Relaxed structures from a DFT study of interstitial F in amorphous InGaZnO4 of low density (4.75 g/cm³)

They can include metastable forms and reference structures, such as a clean host or a free molecule. Learned potentials proposed many of the starting structures, and made any amorphous part.

A periodic cell (FGa24In24O96Zn24, charge -1), relaxed in r2SCAN:
169
Lattice="13.7055 0 0 0 13.7055 0 0 0 13.7055" pbc="T T T"
Zn 12.058 11.377 0.01
O 2.195 12.681 0.011
In 7.021 1.541 0.095
O 7.492 8.265 0.193
Zn 1.058 10.883 0.249
O 13.124 1.017 0.364
Ga 7.591 6.435 0.385
Ga 3.102 8.303 0.409
O 10.303 11.566 0.686
O 4.843 8.001 0.751
In 3.961 11.453 0.82
Ga 10.312 7.527 0.863
O 8.552 0.452 0.974
Zn 3.733 2.057 0.989
O 6.254 5.288 0.959
O 11.74 6.338 0.976
O 5.869 10.671 1.048
In 0.013 6.923 1.143
O 5.545 2.358 1.229
In 10.277 4.427 1.159
O 2.466 9.942 1.176
O 9.125 6.156 1.303
O 2.103 7.072 1.296
In 1.034 0.135 1.378
O 13.477 12.018 1.355
Ga 6.392 8.963 1.592
Zn 12.232 1.949 1.724
O 8.636 3.093 1.72
Zn 4.987 6.462 1.969
O 2.256 1.694 2.078
Zn 6.721 3.747 2.071
O 10.551 8.743 2.15
O 11.842 3.711 2.225
O 13.443 8.709 2.255
In 9.681 10.639 2.353
Ga 9.114 1.473 2.505
O 7.82 9.778 2.612
O 3.821 12.252 2.729
O 10.851 0.976 2.789
O 0.523 5.749 2.883
Zn 1.529 9.152 2.894
O 3.783 5.372 2.98
O 6.064 7.738 3.044
Ga 2.258 6.343 3.072
Ga 11.98 8.791 3.374
In 13.195 11.837 3.424
O 1.162 13.362 3.482
O 13.313 1.896 3.567
In 13.287 4.11 3.698
O 11.503 10.628 3.675
O 6.236 3.818 3.883
Ga 2.393 12.01 3.871
O 2.531 7.931 3.954
O 1.151 10.702 3.966
In 1.73 1.639 4.099
O 8.959 11.675 4.113
O 8.354 1.272 4.186
Ga 7.591 10.345 4.32
Zn 4.987 12.61 4.263
Ga 11.851 1.051 4.384
F 9.322 4.035 4.372
Zn 4.805 4.868 4.518
O 1.394 3.607 4.697
O 12.219 13.02 4.812
O 5.745 0.575 4.873
Ga 5.99 7.888 4.871
O 11.885 8.064 4.981
O 6.45 11.612 5.017
Zn 10.668 11.872 5.07
In 7.485 2.991 5.17
O 12.218 4.873 5.277
In 7.771 13.284 5.264
O 3.28 12.454 5.376
O 7.364 8.999 5.514
O 5.776 6.255 5.702
O 4.705 8.96 5.671
O 2.936 1.802 5.93
O 11.342 1.844 5.944
In 10.602 3.825 6.013
In 12.927 6.706 5.991
In 2.775 8.316 6.048
Ga 4.733 1.243 6.222
O 3.808 4.559 6.161
O 1.253 6.863 6.209
Ga 2.284 3.599 6.301
O 9.766 12.791 6.491
Zn 6.021 10.051 6.703
O 8.648 3.193 6.828
O 5.921 2.56 6.88
Ga 3.058 11.64 6.999
Ga 4.675 5.888 7.131
O 2.069 10.026 7.072
Zn 10.854 0.528 7.341
O 7.304 13.534 7.364
O 4.728 11.222 7.566
O 4.515 0.168 7.703
O 1.387 4.09 7.809
O 10.667 4.871 7.836
O 3.453 7.078 7.771
Zn 7.794 1.607 7.95
Zn 8.749 12.113 7.957
O 13.084 6.516 8.087
O 7.223 10.897 8.101
Ga 5.891 12.515 8.136
In 1.498 6.188 8.205
O 1.94 12.479 8.262
O 9.67 1.509 8.55
Ga 5.461 3.17 8.586
Zn 9.499 3.564 8.605
In 2.785 0.711 8.733
O 5.267 5.011 8.672
O 0.835 1.349 8.93
Ga 11.863 5.574 9.045
O 11.74 13.441 9.043
Zn 0.252 3.123 9.059
In 1.523 10.452 9.063
O 3.942 2.458 9.362
Zn 0.001 13.406 9.515
O 6.906 2.463 9.554
O 9.23 11.76 9.79
Zn 7.809 10.303 9.88
O 13.43 11.371 9.937
O 12.612 4.121 9.953
O 3.322 10.588 10.046
O 5.964 12.703 9.985
In 11.245 11.702 10.131
Zn 10.371 0.851 10.168
O 2.126 6.03 10.198
O 0.736 8.807 10.19
In 4.149 5.698 10.353
O 11.242 6.646 10.444
O 8.66 8.551 10.365
O 9.466 3.655 10.466
O 11.438 9.677 10.716
O 3.255 0.113 10.773
Zn 4.227 12.136 10.763
O 5.159 7.403 10.871
Ga 10.331 8.213 10.94
Ga 8.077 2.656 11.012
Ga 13.252 9.825 11.098
Zn 11.25 3.449 11.244
Ga 7.052 13.445 11.216
O 8.609 0.803 11.324
In 4.276 9.274 11.258
O 6.417 9.809 11.274
In 4.36 2.065 11.392
Zn 1.373 7.35 11.418
O 11.477 1.588 11.529
O 0.447 0.029 11.553
In 7.111 7.858 11.606
O 4.653 4.146 11.659
Ga 2.138 0.18 12.241
O 5.86 0.802 12.2
O 11.384 12.682 12.211
O 7.493 5.984 12.298
Ga 12.597 0.488 12.381
In 11.854 6.129 12.432
O 2.728 8.412 12.353
O 4.434 11.222 12.501
O 7.685 12.231 12.457
O 7.45 3.16 12.624
Zn 6.157 4.608 12.702
O 0.047 6.832 12.724
O 10.442 7.774 12.752
O 2.951 1.705 12.934
O 11.064 4.31 12.934
O 13.365 10.277 12.851
Zn 6.407 10.885 12.915
In 9.451 12.995 13.151

A periodic cell (FGa24In24O96Zn24, charge -1), relaxed in HSE06:
169
Lattice="13.7055 0 0 0 13.7055 0 0 0 13.7055" pbc="T T T"
Zn 12.05 11.39 0.02
O 2.187 12.703 0.014
In 7.004 1.535 0.077
O 7.477 8.261 0.188
Zn 1.055 10.913 0.242
O 13.119 1.018 0.378
Ga 7.598 6.439 0.379
Ga 3.105 8.306 0.404
O 10.288 11.554 0.705
O 4.837 8.014 0.774
In 3.963 11.436 0.822
Ga 10.331 7.53 0.869
O 8.541 0.474 0.957
Zn 3.721 2.074 0.982
O 6.268 5.293 0.96
O 11.753 6.349 0.977
O 5.865 10.669 1.051
O 5.545 2.352 1.216
In 10.289 4.437 1.159
In 0.023 6.904 1.151
O 2.46 9.946 1.153
O 9.141 6.159 1.278
O 2.102 7.098 1.309
In 1.028 0.14 1.38
O 13.47 12.031 1.364
Ga 6.397 8.965 1.595
Zn 12.236 1.965 1.74
O 8.657 3.106 1.725
Zn 5.005 6.47 1.971
O 2.248 1.693 2.072
Zn 6.729 3.74 2.065
O 11.853 3.735 2.221
O 10.547 8.731 2.171
O 13.434 8.666 2.283
In 9.691 10.623 2.37
Ga 9.107 1.483 2.502
O 7.824 9.789 2.609
O 3.808 12.249 2.713
O 10.842 1.003 2.795
O 0.554 5.709 2.852
Zn 1.522 9.146 2.892
O 3.796 5.39 2.986
Ga 2.267 6.346 3.069
O 6.076 7.746 3.053
Ga 11.976 8.781 3.395
In 13.191 11.843 3.423
O 1.157 13.379 3.477
O 13.302 1.913 3.577
In 13.276 4.128 3.708
O 11.516 10.623 3.675
O 6.256 3.805 3.885
O 1.145 10.719 3.933
Ga 2.383 12.025 3.856
O 2.506 7.924 3.972
In 1.717 1.657 4.081
O 8.97 11.659 4.121
O 8.338 1.267 4.18
Ga 7.598 10.338 4.319
Zn 4.979 12.594 4.256
Ga 11.846 1.06 4.386
F 9.339 4.057 4.391
Zn 4.824 4.859 4.514
O 1.369 3.603 4.704
O 12.211 13.026 4.791
O 5.738 0.554 4.872
Ga 6.004 7.875 4.88
O 11.873 8.068 5.007
O 6.461 11.611 4.991
Zn 10.673 11.866 5.08
In 7.504 2.998 5.168
O 12.219 4.893 5.287
In 7.756 13.281 5.253
O 3.273 12.425 5.363
O 7.368 8.997 5.512
O 5.795 6.242 5.709
O 4.71 8.922 5.689
O 2.946 1.812 5.879
O 11.343 1.858 5.943
In 10.614 3.836 6.027
In 12.906 6.723 6.026
O 3.803 4.562 6.142
In 2.771 8.309 6.056
Ga 4.73 1.24 6.209
O 1.222 6.898 6.234
Ga 2.289 3.593 6.284
O 9.766 12.79 6.494
Zn 6.019 10.031 6.711
O 8.652 3.192 6.819
O 5.915 2.553 6.874
Ga 3.058 11.629 6.991
Ga 4.677 5.876 7.121
O 2.076 10.016 7.083
Zn 10.839 0.535 7.341
O 7.3 13.525 7.35
O 4.734 11.231 7.545
O 4.502 0.17 7.691
O 3.447 7.057 7.747
O 1.404 4.088 7.797
O 10.664 4.877 7.842
Zn 7.798 1.599 7.944
Zn 8.743 12.093 7.947
O 13.086 6.501 8.104
O 7.216 10.887 8.105
Ga 5.887 12.516 8.131
In 1.502 6.176 8.194
O 1.958 12.462 8.262
O 9.671 1.521 8.55
Ga 5.46 3.159 8.58
Zn 9.483 3.578 8.609
O 5.243 4.994 8.666
In 2.795 0.683 8.755
O 0.859 1.341 8.934
Zn 0.272 3.121 9.051
Ga 11.862 5.565 9.059
In 1.534 10.453 9.067
O 11.727 13.438 9.065
O 3.96 2.428 9.372
O 6.921 2.485 9.533
Zn 13.688 13.423 9.531
O 9.249 11.727 9.773
O 12.611 4.106 9.943
Zn 7.822 10.279 9.871
O 13.43 11.374 9.93
O 3.331 10.573 10.046
O 5.957 12.71 9.978
In 11.247 11.698 10.133
Zn 10.361 0.858 10.176
O 2.142 6.037 10.178
O 0.747 8.829 10.209
In 4.154 5.7 10.348
O 8.669 8.529 10.374
O 9.464 3.651 10.472
O 11.253 6.643 10.46
O 11.444 9.679 10.708
O 3.241 0.099 10.788
O 5.17 7.402 10.837
Zn 4.224 12.127 10.776
Ga 10.344 8.211 10.946
Ga 8.072 2.655 11.004
Ga 13.254 9.843 11.096
In 4.287 9.263 11.245
Ga 7.038 13.451 11.213
O 8.587 0.806 11.305
Zn 11.25 3.455 11.258
O 6.419 9.792 11.279
In 4.347 2.078 11.396
Zn 1.379 7.346 11.417
O 11.467 1.593 11.54
O 0.427 0.048 11.568
In 7.109 7.847 11.59
O 4.647 4.155 11.655
Ga 2.122 0.195 12.243
O 5.847 0.815 12.186
O 11.355 12.696 12.23
O 7.484 5.992 12.297
O 2.772 8.376 12.343
Ga 12.579 0.5 12.397
In 11.868 6.144 12.445
O 4.429 11.208 12.51
O 7.672 12.248 12.461
O 7.433 3.147 12.612
Zn 6.158 4.608 12.704
O 0.063 6.809 12.738
O 10.471 7.793 12.761
O 13.361 10.302 12.844
O 2.942 1.722 12.92
O 11.075 4.336 12.941
Zn 6.406 10.879 12.916
In 9.432 12.971 13.179
